Relaxed structures: LiO

In LiO, every O atom was replaced by S or Se. Each began in the structure of LiO, and the atoms and the lattice relaxed within its symmetry.

LiO (Cmce), unstable to distortion according to a learned potential, relaxed in HSE06 (VASP):
{"group": "Cmce", "cell": {"a": 5.26, "b": 5.143, "c": 5.138}, "sites": [["Li", "8e", 0.25, 0.1551, 0.25], ["O", "8f", 0, 0.0914, 0.6117]]}

LiO (Cmce), unstable to distortion according to a learned potential, relaxed in PBEsol (VASP):
{"group": "Cmce", "cell": {"a": 5.305, "b": 5.208, "c": 4.971}, "sites": [["Li", "8e", 0.25, 0.1503, 0.25], ["O", "8f", 0, 0.0963, 0.6126]]}

LiO (Cmce), unstable to distortion according to a learned potential, relaxed in r2SCAN (VASP):
{"group": "Cmce", "cell": {"a": 5.276, "b": 5.197, "c": 4.958}, "sites": [["Li", "8e", 0.25, 0.1483, 0.25], ["O", "8f", 0, 0.0991, 0.6114]]}

LiO (Cmce), unstable to distortion according to a learned potential, relaxed in LDA (SIESTA) (doubtful: it relaxed to a cell whose proportions differ from the given one's by over 8%):
{"group": "Cmce", "cell": {"a": 5.276, "b": 5.221, "c": 4.763}, "sites": [["Li", "8e", 0.25, 0.1484, 0.25], ["O", "8f", 0, 0.0979, 0.6147]]}

LiS (I4/mmm), relaxed in HSE06 (VASP):
{"group": "I4/mmm", "cell": {"a": 4.435, "c": 8.416}, "sites": [["Li", "4d", 0, 0.5, 0.25], ["S", "4e", 0, 0, 0.3765]]}

LiS (I4/mmm), relaxed in PBEsol (VASP):
{"group": "I4/mmm", "cell": {"a": 4.411, "c": 8.399}, "sites": [["Li", "4d", 0, 0.5, 0.25], ["S", "4e", 0, 0, 0.3753]]}

LiS (I4/mmm), relaxed in r2SCAN (VASP):
{"group": "I4/mmm", "cell": {"a": 4.401, "c": 8.516}, "sites": [["Li", "4d", 0, 0.5, 0.25], ["S", "4e", 0, 0, 0.3772]]}

LiS (I4/mmm), relaxed in LDA (SIESTA):
{"group": "I4/mmm", "cell": {"a": 4.395, "c": 8.295}, "sites": [["Li", "4d", 0, 0.5, 0.25], ["S", "4e", 0, 0, 0.3727]]}

LiSe (Cmce), unstable to distortion according to a learned potential, relaxed in HSE06 (VASP):
{"group": "Cmce", "cell": {"a": 7.492, "b": 7.296, "c": 5.763}, "sites": [["Li", "8e", 0.25, 0.136, 0.25], ["Se", "8f", 0, 0.1038, 0.6628]]}

LiSe (Cmce), unstable to distortion according to a learned potential, relaxed in r2SCAN (VASP):
{"group": "Cmce", "cell": {"a": 7.51, "b": 7.366, "c": 5.644}, "sites": [["Li", "8e", 0.25, 0.1331, 0.25], ["Se", "8f", 0, 0.1068, 0.6648]]}
